Relaxed structures from a DFT study of Re on Si's site in SiC (P63mc)

They can include metastable forms and reference structures, such as a clean host or a free molecule. Learned potentials proposed many of the starting structures, and made any amorphous part.

A periodic cell (C48ReSi47, atomic moments summing to 0.9 μB), relaxed in r2SCAN:
96
Lattice="0 0 10.0772 9.2335 5.3309 0 0 10.6619 0" pbc="T T T"
Si -0.001 5.327 -0.001
Si 6.159 5.332 0
Si 4.611 8.001 -0.001
Si 3.074 10.663 -0.001
C 1.641 2.723 1.829
C 0 5.331 1.888
C 3.096 5.343 1.882
C 6.158 5.332 1.889
C 1.549 7.968 1.884
C 4.602 8.005 1.886
C 7.609 8.052 1.856
C 0.006 10.562 1.854
C 3.079 10.662 1.888
C 6.137 10.685 1.884
C 4.637 13.337 1.882
C 7.696 13.31 1.886
Si 4.62 4.444 2.517
Si 1.556 4.476 2.516
Si 0.001 7.103 2.518
Si 3.082 7.107 2.519
Si 6.129 7.109 2.513
Si 1.557 9.736 2.52
Si 4.613 9.776 2.518
Si 7.671 9.807 2.519
Si 3.117 12.437 2.516
Si 6.157 12.443 2.519
Si 7.683 15.082 2.514
Re 0.035 1.797 2.557
C 3.073 1.777 4.41
C 1.536 4.439 4.409
C 4.615 4.441 4.411
C 3.074 7.105 4.411
C 6.145 7.109 4.412
C 1.535 9.766 4.415
C 4.611 9.773 4.411
C 7.685 9.774 4.415
C 6.151 12.438 4.411
C 9.23 12.434 4.412
C 7.69 15.095 4.411
C 9.213 7.097 4.571
Si 4.616 2.666 5.035
Si 3.078 5.33 5.035
Si 6.154 5.33 5.036
Si 1.537 7.99 5.037
Si 4.609 7.997 5.036
Si 3.073 10.66 5.037
Si 6.149 10.664 5.037
Si 9.229 10.659 5.037
Si 7.691 13.321 5.036
Si 1.543 2.669 5.057
Si 7.666 8.001 5.069
Si 9.223 15.967 5.069
C 1.551 2.672 6.944
C -0.001 5.328 6.923
C 3.082 5.334 6.92
C 6.157 5.331 6.923
C 1.539 7.989 6.924
C 4.612 7.998 6.923
C 7.68 8.003 6.949
C -0.001 10.645 6.949
C 3.075 10.662 6.923
C 6.15 10.665 6.924
C 4.622 13.329 6.92
C 7.695 13.321 6.923
Si 3.092 3.561 7.552
Si 1.541 6.214 7.554
Si 4.62 6.223 7.554
Si 7.693 6.218 7.559
Si 0.002 8.869 7.56
Si 3.074 8.885 7.556
Si 6.143 8.893 7.561
Si 9.232 8.886 7.557
Si 1.54 11.548 7.557
Si 7.693 11.546 7.556
Si 4.614 11.554 7.555
Si 6.161 14.215 7.554
C 1.538 0.887 9.449
C 3.101 3.567 9.435
C 1.542 6.212 9.45
C 4.623 6.225 9.45
C 0.004 8.864 9.446
C 6.14 8.897 9.447
C 9.232 8.884 9.449
C 4.612 11.556 9.45
C 6.165 14.217 9.45
C 7.694 6.219 9.453
C 3.073 8.887 9.45
C 7.694 11.544 9.45
Si 1.558 2.677 10.03
Si 4.625 2.67 10.072
Si 3.086 5.335 10.072
Si 1.541 7.986 10.076
Si 7.678 8 10.055
Si 6.148 10.668 10.076
Si 7.697 13.319 10.076
Si 9.229 15.976 10.054

A periodic cell (C48ReSi47, atomic moments summing to 2.3 μB), relaxed in r2SCAN:
96
Lattice="0 0 10.0772 9.2335 5.3309 0 0 10.6619 0" pbc="T T T"
Si -0.001 5.327 0.001
Si 3.081 5.334 0.001
Si 3.074 10.663 0.001
Si 4.621 13.328 0.001
C 7.57 8.035 1.823
C 9.205 15.866 1.823
C 1.643 2.726 1.877
C -0.001 5.322 1.892
C 3.086 5.345 1.886
C 6.146 5.325 1.887
C 1.536 7.978 1.882
C 4.59 8.005 1.883
C 3.071 10.665 1.892
C 6.139 10.669 1.882
C 4.633 13.327 1.886
C 7.689 13.3 1.883
Si 4.609 4.438 2.519
Si 1.557 4.468 2.538
Si 3.073 7.11 2.517
Si 6.109 7.099 2.513
Re 9.218 7.099 2.503
Si 1.548 9.744 2.52
Si 4.607 9.772 2.517
Si 7.673 9.795 2.52
Si 3.11 12.441 2.537
Si 6.155 12.433 2.517
Si 9.228 12.431 2.518
Si 7.664 15.068 2.514
C 1.547 4.449 4.426
C 4.617 4.443 4.413
C 0.002 7.105 4.412
C 3.082 7.109 4.41
C 6.157 7.11 4.409
C 1.541 9.769 4.412
C 4.615 9.776 4.412
C 7.692 9.777 4.412
C 3.087 12.442 4.426
C 6.158 12.441 4.411
C 7.697 15.104 4.409
C 0.031 1.796 4.546
Si 0.003 5.331 5.042
Si 3.086 5.336 5.044
Si 6.157 5.331 5.035
Si 1.543 7.991 5.035
Si 4.617 8 5.035
Si 3.079 10.664 5.042
Si 6.153 10.668 5.036
Si 4.626 13.331 5.044
Si 7.698 13.325 5.035
Si 1.57 2.683 5.078
Si 7.688 8.011 5.058
Si 0.009 10.648 5.057
C 0.001 5.331 6.927
C 3.085 5.336 6.929
C 6.156 5.33 6.92
C 1.543 7.992 6.92
C 4.615 7.999 6.921
C 7.689 8.003 6.939
C 0.003 10.653 6.939
C 3.079 10.662 6.927
C 6.154 10.667 6.92
C 4.625 13.331 6.929
C 7.696 13.324 6.921
C 1.559 2.677 6.957
Si 7.691 6.217 7.55
Si 0.006 3.557 7.562
Si 3.095 3.563 7.569
Si 1.543 6.218 7.558
Si 4.622 6.224 7.557
Si 0.004 8.871 7.551
Si 3.078 8.886 7.556
Si 6.146 8.895 7.552
Si 7.696 11.549 7.556
Si 1.546 11.553 7.562
Si 4.618 11.554 7.558
Si 6.163 14.216 7.557
C 7.685 6.213 9.435
C 0.002 8.867 9.432
C 6.142 8.896 9.432
C 3.093 3.562 9.455
C 1.54 6.214 9.452
C 4.62 6.224 9.452
C 3.073 8.886 9.451
C 9.231 8.885 9.454
C 1.538 11.548 9.453
C 7.694 11.544 9.451
C 4.612 11.553 9.452
C 6.161 14.215 9.452
Si 7.678 7.99 10.042
Si 9.22 15.982 10.041
Si 1.543 2.667 10.062
Si 6.154 5.329 10.074
Si 1.536 7.991 10.07
Si 4.612 8.001 10.072
Si 6.149 10.662 10.07
Si 7.697 13.321 10.072

A periodic cell (C48ReSi47, charge +2, atomic moments summing to 0.9 μB), relaxed in r2SCAN:
96
Lattice="0 0 10.0772 9.2335 5.3309 0 0 10.6619 0" pbc="T T T"
C 1.57 2.685 1.843
C 4.615 2.67 1.884
C 0.003 5.338 1.888
C 3.083 5.327 1.885
C 6.153 5.328 1.887
C 1.546 7.985 1.885
C 4.609 8 1.886
C 7.649 8.046 1.879
C 0.02 10.598 1.881
C 3.085 10.661 1.888
C 6.149 10.673 1.884
C 7.694 13.318 1.887
Si 4.61 4.438 2.527
Si 1.543 4.49 2.538
Si 0.003 7.114 2.528
Si 3.08 7.103 2.528
Si 6.106 7.087 2.532
Re 9.228 7.104 2.523
Si 1.591 9.733 2.54
Si 4.623 9.773 2.527
Si 7.685 9.838 2.541
Si 3.12 12.417 2.538
Si 6.152 12.441 2.528
Si 7.652 15.071 2.533
C 1.538 4.443 4.419
C 4.614 4.441 4.416
C 3.075 7.105 4.415
C 6.143 7.104 4.415
C 1.541 9.767 4.423
C 4.615 9.772 4.417
C 7.69 9.778 4.423
C 3.078 12.437 4.419
C 6.151 12.437 4.415
C 9.232 12.438 4.418
C 7.686 15.094 4.416
C 9.226 7.103 4.465
Si 4.623 2.668 5.047
Si 3.084 5.334 5.048
Si 6.147 5.325 5.05
Si 1.539 7.984 5.05
Si 4.603 7.999 5.047
Si 6.145 10.667 5.05
Si 7.69 13.312 5.047
Si 1.579 2.688 5.061
Si 7.635 8.018 5.062
Si 3.083 10.657 5.051
Si 9.232 10.666 5.051
Si 9.224 15.928 5.063
C 1.542 2.667 6.935
C 0.001 5.334 6.93
C 3.079 5.333 6.929
C 6.153 5.328 6.93
C 1.541 7.994 6.932
C 4.616 7.996 6.93
C 7.693 7.996 6.933
C 0 10.66 6.933
C 3.082 10.66 6.93
C 6.155 10.664 6.932
C 4.62 13.326 6.928
C 7.695 13.326 6.931
Si 0.001 3.563 7.547
Si 7.687 6.214 7.55
Si 1.548 11.546 7.548
Si 3.091 3.561 7.552
Si 1.542 6.219 7.561
Si 4.616 6.22 7.56
Si 0.002 8.872 7.556
Si 3.079 8.884 7.561
Si 6.146 8.891 7.556
Si 7.695 11.55 7.561
Si 4.619 11.552 7.561
Si 6.157 14.213 7.56
C 3.088 3.56 9.445
C 7.691 6.216 9.45
C 9.232 8.891 9.444
C 1.544 11.546 9.444
C 1.541 6.219 9.455
C 4.618 6.221 9.455
C 0.002 8.879 9.456
C 3.08 8.886 9.454
C 6.152 8.889 9.456
C 4.617 11.551 9.454
C 7.697 11.55 9.454
C 6.158 14.215 9.455
Si 1.546 2.67 10.006
Si 7.69 7.998 10.018
Si 0 10.657 10.019
Si 0.001 5.339 10.072
Si 3.078 5.334 10.07
Si 6.147 5.325 10.072
Si 1.546 7.993 10.073
Si 4.612 7.994 10.072
Si 3.085 10.658 10.072
Si 6.156 10.67 10.072
Si 4.619 13.325 10.07
Si 7.691 13.323 10.073

A periodic cell (C92ReSi91, charge +3), relaxed in r2SCAN:
184
Lattice="1.5389 7.9964 10.0772 10.7724 7.9964 0 -9.2335 10.6619 0" pbc="T T T"
Si -0.001 10.661 -0.001
C 1.565 2.682 1.873
C 0 5.338 1.883
C 3.082 5.331 1.881
C -4.619 7.993 1.883
C -1.54 7.997 1.884
C 1.541 7.997 1.885
C 4.615 7.997 1.882
C 7.687 7.993 1.883
C -6.15 10.659 1.884
C -3.076 10.663 1.885
C 0 10.663 1.885
C 3.076 10.664 1.885
C 6.151 10.666 1.881
C 9.203 10.678 1.871
C -4.614 13.331 1.883
C -1.538 13.328 1.883
C 1.539 13.327 1.885
C 4.615 13.325 1.884
C 7.688 13.328 1.881
C -3.079 15.991 1.884
C 0.001 15.987 1.882
C 3.075 15.987 1.882
C 1.537 18.624 1.872
Si -1.546 4.519 2.538
Si 1.544 4.518 2.538
Si -3.079 7.12 2.518
Si 0 7.13 2.517
Si 3.078 7.119 2.518
Si 6.138 7.099 2.52
Si 7.625 9.742 2.539
Si -4.598 9.763 2.52
Si -1.536 9.774 2.516
Si 1.537 9.776 2.515
Si 4.603 9.771 2.519
Re 10.77 9.774 2.515
Si -6.087 12.406 2.541
Si -3.066 12.433 2.52
Si 0.002 12.437 2.518
Si 3.076 12.438 2.519
Si 6.148 12.443 2.522
Si -4.612 15.107 2.522
Si -1.548 15.096 2.521
Si 1.538 15.093 2.524
Si 4.625 15.095 2.52
Si -0.061 17.726 2.541
Si 3.138 17.726 2.541
C 1.54 4.452 4.415
C 0 7.11 4.408
C 3.077 7.111 4.408
C -4.615 9.773 4.411
C -1.539 9.774 4.409
C 1.538 9.773 4.409
C 4.612 9.772 4.41
C 7.686 9.771 4.416
C -6.148 12.437 4.417
C -3.075 12.437 4.41
C -0.001 12.438 4.412
C 3.076 12.438 4.413
C 6.154 12.439 4.413
C 9.23 12.448 4.415
C -4.617 15.104 4.412
C -1.542 15.103 4.412
C 1.538 15.103 4.415
C 4.618 15.103 4.411
C 7.694 15.107 4.409
C -3.081 17.769 4.411
C -0.007 17.764 4.418
C 3.084 17.765 4.417
C 1.537 20.436 4.421
Si -0.002 5.348 5.046
Si -1.541 8 5.033
Si 1.538 8.001 5.03
Si 4.615 7.998 5.035
Si -3.074 10.661 5.036
Si -0.001 10.662 5.028
Si 3.072 10.662 5.029
Si 6.133 10.669 5.041
Si -4.596 13.334 5.045
Si -1.536 13.325 5.036
Si 1.538 13.322 5.033
Si 4.611 13.327 5.035
Si 7.676 13.342 5.043
Si -6.14 16.007 5.041
Si -3.077 15.992 5.04
Si -0.004 15.971 5.045
Si 3.081 15.972 5.044
Si 6.155 15.992 5.038
Si -1.553 18.651 5.05
Si 9.158 10.706 5.065
Si 1.539 18.572 5.066
Si 4.631 18.651 5.051
Si 3.152 21.368 5.065
C 1.538 7.998 6.92
C -3.078 10.661 6.924
C -0.001 10.665 6.92
C 3.077 10.663 6.921
C 6.156 10.66 6.924
C -4.617 13.326 6.926
C -1.539 13.328 6.924
C 1.539 13.331 6.922
C 4.618 13.326 6.924
C 7.694 13.329 6.924
C 10.771 13.331 6.925
C -6.156 15.994 6.924
C -3.08 15.991 6.924
C -0.001 15.992 6.926
C 3.078 15.992 6.926
C 6.156 15.992 6.923
C 9.232 15.994 6.92
C -4.615 18.657 6.921
C -1.541 18.656 6.926
C 1.537 18.661 6.926
C 4.617 18.657 6.927
C 0.001 21.323 6.925
C 3.074 21.322 6.924
Si -0.005 8.886 7.531
Si 3.082 8.884 7.532
Si -1.543 11.553 7.54
Si 1.538 11.557 7.53
Si 4.616 11.553 7.541
Si -7.694 16.884 7.542
Si 7.683 11.558 7.56
Si -3.076 14.216 7.556
Si -0.002 14.214 7.554
Si 3.08 14.214 7.553
Si 6.154 14.219 7.555
Si 9.229 14.221 7.554
Si -4.614 16.882 7.554
Si -1.543 16.876 7.559
Si 1.539 16.868 7.562
Si 4.62 16.877 7.559
Si 7.692 16.881 7.552
Si -3.08 19.545 7.556
Si -0.009 19.543 7.562
Si 3.085 19.542 7.562
Si 6.159 19.545 7.558
Si 1.538 22.221 7.559
Si 4.627 22.217 7.56
C 3.083 8.883 9.44
C -1.544 11.555 9.448
C 1.54 11.558 9.438
C 4.623 11.553 9.448
C -3.079 14.214 9.449
C 0.001 14.217 9.449
C 3.078 14.216 9.448
C 6.155 14.215 9.448
C 9.233 14.218 9.448
C -4.617 16.88 9.449
C -1.54 16.881 9.45
C 7.694 16.881 9.449
C 10.768 16.881 9.439
C -3.078 19.546 9.45
C 0 19.547 9.448
C 3.076 19.546 9.448
C 6.155 19.546 9.45
C 1.538 22.213 9.447
C 4.614 22.211 9.449
C 3.077 24.873 9.448
C 1.539 16.882 9.45
C 4.616 16.881 9.45
C -1.539 22.212 9.45
Si 1.539 7.993 9.989
Si -0.004 10.667 9.986
Si 3.082 10.665 9.987
Si -1.54 13.337 10.067
Si 1.539 13.342 10.064
Si 4.618 13.336 10.066
Si 7.692 13.328 10.072
Si -3.076 15.99 10.071
Si -0.002 15.996 10.073
Si 3.078 15.996 10.073
Si 6.153 15.993 10.07
Si 9.223 15.989 10.063
Si -4.606 18.651 10.064
Si -1.537 18.655 10.073
Si 4.616 18.657 10.074
Si 7.687 18.656 10.066
Si -3.071 21.318 10.068
Si 0 21.321 10.073
Si 3.076 21.321 10.075
Si 6.156 21.322 10.073
Si 1.531 23.985 10.068
Si 4.622 23.984 10.068

A periodic cell (C92ReSi91, charge +1, atomic moments summing to 1.8 μB), relaxed in r2SCAN:
184
Lattice="1.5389 7.9964 10.0772 10.7724 7.9964 0 -9.2335 10.6619 0" pbc="T T T"
Si 6.154 5.332 0.001
Si -4.615 7.997 0.001
Si -1.54 7.996 0.002
Si 1.539 7.996 0.001
Si 4.615 7.998 0
Si -3.077 10.661 0.002
Si 0 10.661 0.001
Si 3.076 10.661 -0.001
Si -1.539 13.326 0.001
Si 1.54 13.326 0
Si 4.619 13.326 0
C 1.62 2.712 1.853
C 0 5.334 1.89
C 3.089 5.343 1.887
C -4.617 7.998 1.889
C -1.54 7.998 1.89
C 1.538 7.998 1.889
C 4.616 7.999 1.889
C 7.69 7.993 1.889
C -6.153 10.66 1.891
C -3.078 10.66 1.889
C -0.001 10.661 1.888
C 3.074 10.662 1.887
C 6.139 10.665 1.885
C 9.151 10.709 1.851
C -4.6 13.329 1.888
C -1.537 13.323 1.888
C 1.54 13.325 1.887
C 4.618 13.325 1.888
C 7.684 13.34 1.886
C -3.078 15.992 1.889
C -0.006 15.975 1.885
C 3.083 15.976 1.886
C 1.537 18.563 1.853
Si -1.554 4.486 2.528
Si 1.554 4.486 2.529
Si -3.08 7.117 2.522
Si -0.001 7.117 2.521
Si 3.079 7.119 2.521
Si 6.147 7.104 2.522
Si -4.609 9.77 2.522
Si -1.538 9.775 2.52
Si 1.537 9.775 2.518
Si 4.604 9.774 2.519
Si 7.649 9.763 2.527
Re 10.771 9.773 2.518
Si -6.109 12.429 2.53
Si -3.067 12.434 2.522
Si 0.002 12.437 2.518
Si 3.078 12.438 2.518
Si 6.151 12.441 2.521
Si -4.612 15.105 2.523
Si -1.546 15.094 2.521
Si 1.539 15.095 2.52
Si 4.624 15.096 2.521
Si -0.032 17.732 2.528
Si 3.107 17.733 2.529
C 1.543 4.446 4.418
C -0.002 7.108 4.414
C 3.08 7.109 4.414
C -4.619 9.773 4.415
C -1.541 9.772 4.413
C 1.537 9.773 4.412
C 4.615 9.774 4.413
C 7.69 9.773 4.416
C -6.15 12.439 4.418
C -3.076 12.437 4.415
C 0 12.437 4.412
C 3.077 12.438 4.411
C 6.154 12.44 4.414
C 9.228 12.442 4.417
C -4.614 15.104 4.415
C -1.54 15.101 4.414
C 1.538 15.101 4.413
C 4.616 15.102 4.414
C 7.691 15.106 4.415
C -3.078 17.769 4.415
C -0.002 17.763 4.418
C 3.078 17.763 4.418
C 1.539 20.434 4.512
Si -0.001 5.336 5.042
Si -1.542 7.998 5.038
Si 1.539 7.997 5.034
Si 4.617 7.998 5.038
Si -3.078 10.661 5.038
Si -0.002 10.661 5.033
Si 3.075 10.662 5.033
Si 6.147 10.665 5.04
Si -4.607 13.33 5.043
Si -1.537 13.325 5.038
Si 1.538 13.324 5.037
Si 4.613 13.327 5.038
Si 7.685 13.334 5.043
Si -6.146 15.998 5.041
Si -3.075 15.992 5.041
Si -0.001 15.981 5.043
Si 3.077 15.981 5.043
Si 6.153 15.993 5.041
Si -1.543 18.655 5.045
Si 4.62 18.655 5.046
Si 9.202 10.679 5.066
Si 1.538 18.621 5.067
Si 3.109 21.34 5.066
C 1.539 7.994 6.923
C -3.081 10.661 6.924
C -0.002 10.661 6.923
C 3.078 10.662 6.923
C 6.156 10.662 6.926
C -4.613 13.328 6.929
C -1.539 13.328 6.925
C 1.538 13.325 6.925
C 4.616 13.329 6.925
C 7.692 13.33 6.929
C 10.771 13.326 6.926
C -6.151 15.993 6.927
C -3.076 15.994 6.928
C -0.001 15.989 6.929
C 3.077 15.989 6.929
C 6.154 15.994 6.928
C 9.231 15.992 6.925
C -4.616 18.659 6.925
C -1.54 18.658 6.929
C 1.538 18.651 6.942
C 4.616 18.657 6.928
C -0.006 21.326 6.942
C 3.084 21.326 6.941
Si -0.003 8.883 7.546
Si 3.08 8.883 7.547
Si -1.545 11.552 7.546
Si 1.537 11.551 7.547
Si 4.619 11.553 7.546
Si -7.693 16.876 7.547
Si 7.688 11.556 7.565
Si -3.075 14.218 7.559
Si 0 14.213 7.558
Si 3.076 14.213 7.558
Si 6.153 14.219 7.559
Si 9.232 14.217 7.558
Si -4.613 16.883 7.558
Si -1.538 16.88 7.561
Si 1.538 16.871 7.567
Si 4.615 16.88 7.56
Si 7.693 16.882 7.556
Si -3.078 19.548 7.558
Si -0.003 19.544 7.565
Si 3.08 19.544 7.564
Si 6.155 19.547 7.558
Si 1.539 22.214 7.563
Si 4.626 22.214 7.565
C 3.079 8.882 9.447
C -1.552 11.557 9.44
C 1.538 11.552 9.446
C 4.628 11.557 9.441
C 10.769 16.879 9.446
C 3.078 24.862 9.44
C -3.078 14.218 9.453
C -0.001 14.215 9.454
C 3.077 14.214 9.454
C 6.156 14.218 9.453
C 9.232 14.215 9.453
C -4.616 16.882 9.453
C -1.538 16.881 9.454
C 1.538 16.879 9.457
C 4.615 16.881 9.453
C 7.694 16.881 9.452
C -3.078 19.547 9.454
C -0.001 19.546 9.455
C 3.077 19.546 9.454
C 6.153 19.547 9.451
C -1.539 22.214 9.457
C 1.539 22.21 9.453
C 4.62 22.21 9.455
Si 1.538 7.98 10.027
Si -0.015 10.669 10.026
Si 3.091 10.669 10.027
Si -1.542 13.332 10.073
Si 1.538 13.331 10.074
Si 4.619 13.333 10.073
Si 9.227 15.989 10.073
Si -4.612 18.656 10.075
Si 7.687 18.657 10.072
Si -3.072 21.323 10.075
Si 1.535 23.983 10.073
Si 4.621 23.984 10.074

A periodic cell (C92ReSi91, charge -1), relaxed in r2SCAN:
184
Lattice="1.5389 7.9964 10.0772 10.7724 7.9964 0 -9.2335 10.6619 0" pbc="T T T"
Si -3.084 5.333 0.001
Si 0 5.324 0.006
Si 3.085 5.332 0.001
Si 6.16 5.333 0.005
Si -4.621 7.997 0.002
Si -1.542 7.991 0.007
Si 1.538 7.989 0.007
Si 4.619 7.998 0.002
Si 7.7 7.997 0.004
Si -6.161 10.664 0.006
Si -3.081 10.659 0.006
Si -0.003 10.655 0.005
Si 3.073 10.658 0.004
Si 6.149 10.663 0.001
Si -4.612 13.328 0.006
Si -1.539 13.323 0.006
Si 1.539 13.322 0.003
Si 4.615 13.325 0.004
Si 0.001 15.983 0.002
Si 3.078 15.986 0.004
C 1.635 2.722 1.846
C 9.135 10.721 1.843
C 1.538 18.541 1.845
C 0.001 5.332 1.891
C 3.099 5.353 1.887
C -4.623 8 1.89
C -1.542 7.994 1.894
C 1.541 7.994 1.894
C 4.62 8.003 1.89
C 7.695 7.994 1.889
C -6.157 10.663 1.892
C -3.08 10.657 1.894
C -0.004 10.656 1.895
C 3.068 10.658 1.892
C 6.127 10.666 1.887
C -4.588 13.329 1.892
C -1.534 13.316 1.894
C 1.54 13.317 1.892
C 4.616 13.319 1.891
C 7.674 13.35 1.887
C -3.072 15.995 1.891
C -0.009 15.961 1.889
C 3.086 15.964 1.89
Si -1.56 4.459 2.513
Si 1.56 4.458 2.513
Si -3.088 7.115 2.521
Si -0.001 7.103 2.521
Si 3.088 7.114 2.521
Si 6.161 7.111 2.52
Si -4.625 9.774 2.519
Si -1.543 9.769 2.522
Si 1.534 9.769 2.523
Si 4.608 9.776 2.52
Si 7.672 9.78 2.512
Si -6.133 12.448 2.516
Si -3.069 12.435 2.521
Si 0.002 12.434 2.522
Si 3.078 12.434 2.521
Si 6.152 12.438 2.52
Si -4.608 15.106 2.52
Si -1.541 15.091 2.521
Si 1.539 15.095 2.521
Si 4.618 15.093 2.519
Si -0.004 17.741 2.514
Si 3.081 17.743 2.516
Re 10.769 9.769 2.589
C 1.542 4.44 4.412
C -0.001 7.104 4.415
C 3.079 7.107 4.415
C -4.62 9.771 4.414
C -1.54 9.771 4.416
C 1.537 9.771 4.417
C 4.614 9.773 4.415
C 7.693 9.774 4.411
C -6.155 12.44 4.415
C -3.076 12.435 4.416
C 0 12.436 4.418
C 3.077 12.436 4.417
C 6.154 12.437 4.415
C 9.227 12.435 4.412
C -4.615 15.102 4.414
C -1.54 15.101 4.416
C 1.538 15.1 4.418
C 4.616 15.101 4.415
C 7.692 15.103 4.415
C -3.078 17.77 4.416
C 0.001 17.764 4.415
C 3.074 17.765 4.416
C 1.538 20.432 4.621
Si -0.002 5.318 5.032
Si -1.54 7.992 5.039
Si 1.538 7.992 5.039
Si 4.618 7.995 5.039
Si -3.083 10.659 5.037
Si -0.002 10.659 5.041
Si 3.077 10.659 5.041
Si 6.16 10.658 5.035
Si -4.621 13.325 5.037
Si -1.54 13.327 5.039
Si 1.539 13.326 5.04
Si 4.617 13.326 5.037
Si 7.696 13.323 5.038
Si -6.157 15.987 5.035
Si -3.079 15.993 5.038
Si 0 15.993 5.039
Si 3.076 15.993 5.038
Si 6.153 15.992 5.039
Si -1.532 18.661 5.035
Si 4.607 18.661 5.035
Si 9.233 10.658 5.066
Si 1.537 18.656 5.069
Si 3.076 21.32 5.066
C 1.539 7.992 6.926
C -3.082 10.659 6.923
C -0.003 10.662 6.928
C 3.078 10.661 6.927
C 6.158 10.66 6.925
C -4.616 13.326 6.928
C -1.539 13.328 6.925
C 1.539 13.326 6.928
C 4.618 13.327 6.924
C 7.693 13.326 6.929
C 10.77 13.322 6.921
C -6.152 15.989 6.924
C -3.079 15.992 6.928
C 0 15.988 6.932
C 3.077 15.988 6.931
C 6.155 15.993 6.928
C 9.233 15.991 6.926
C -4.615 18.658 6.926
C -1.54 18.656 6.928
C 4.614 18.656 6.927
C 1.537 18.636 6.963
C -0.017 21.33 6.961
C 3.093 21.33 6.96
Si -0.001 8.882 7.56
Si 3.079 8.882 7.56
Si -1.548 11.552 7.553
Si 1.538 11.55 7.561
Si 4.624 11.55 7.552
Si 7.691 11.552 7.574
Si -3.08 14.215 7.558
Si -0.002 14.213 7.56
Si 3.08 14.212 7.559
Si 6.157 14.216 7.558
Si 9.235 14.213 7.558
Si -7.695 16.87 7.551
Si -4.619 16.882 7.558
Si -1.539 16.88 7.559
Si 1.538 16.872 7.575
Si 4.615 16.88 7.559
Si 7.695 16.88 7.559
Si -3.077 19.546 7.56
Si -0.001 19.544 7.565
Si 3.075 19.544 7.563
Si 6.151 19.545 7.558
Si 1.538 22.207 7.563
Si 4.621 22.212 7.572
C 3.079 8.884 9.45
C -1.559 11.56 9.435
C 1.539 11.55 9.449
C 4.636 11.558 9.435
C 10.772 16.88 9.449
C 3.078 24.855 9.434
C -3.083 14.218 9.452
C -0.001 14.212 9.455
C 3.08 14.211 9.454
C 6.161 14.22 9.451
C 9.237 14.215 9.453
C -4.619 16.882 9.454
C -1.54 16.878 9.455
C 1.538 16.869 9.467
C 4.615 16.878 9.455
C 7.696 16.881 9.453
C -3.078 19.547 9.456
C -0.003 19.541 9.463
C 3.075 19.54 9.461
C 6.148 19.545 9.452
C -1.538 22.215 9.465
C 1.538 22.204 9.459
C 4.621 22.208 9.462
Si -0.017 10.671 10.063
Si 3.094 10.671 10.063
Si 3.078 26.633 10.063
